Relaxed structures: Im-3m Na(100) on Fm-3m VN(100)

1 cell of Na(100) on 2 of VN(100), with [010] along [001]; the film is strained by −2.0% and −2.0% in the plane and +3.4% along its normal. The learned potential PET-MAD placed the film on the substrate, for up to three pairs of terminations. DFT then relaxed up to 6 Å on each side of the interface, with the rest of the substrate held and the rest of the film rigid, and the same atoms of each slab alone.

The interface (N12Na6V12), relaxed in r2SCAN+rVV10:
30
Lattice="2.8987 2.8987 0 -2.8987 2.8987 0 0 0 38.4" pbc="T T F"
N -2.894 2.902 7.373
N 0.005 2.902 7.373
V -1.449 1.45 7.622
V 1.45 1.45 7.622
V 0.002 2.895 9.424
V 0.002 5.794 9.424
N -1.445 1.447 9.535
N -1.445 4.346 9.535
N 0 0 11.569
V -1.449 1.449 11.569
V 1.449 1.449 11.569
N 0 2.899 11.569
V -2.803 2.883 13.532
V -0.074 2.906 13.537
N 1.447 1.498 13.619
N 1.459 4.297 13.624
N -2.875 2.901 15.639
N -0.033 2.897 15.641
V 1.446 1.488 15.684
V 1.44 4.315 15.698
V 0.015 2.904 17.536
V -0.002 5.787 17.536
N -1.448 4.349 17.825
N -1.441 1.446 17.857
Na 1.493 4.299 20.26
Na -1.403 4.291 22.652
Na 1.496 4.29 25.08
Na -1.402 4.289 27.417
Na 1.497 4.288 29.548
Na -1.397 4.289 31.78

The strained slab of Im-3m Na(100) alone (Na6), relaxed in r2SCAN+rVV10:
6
Lattice="2.8987 2.8987 0 -2.8987 2.8987 0 0 0 24" pbc="T T F"
Na -1.379 1.4 6.517
Na -1.38 4.299 8.684
Na -1.381 1.401 10.88
Na -1.382 4.301 13.075
Na -1.381 1.401 15.205
Na -1.377 4.3 17.437
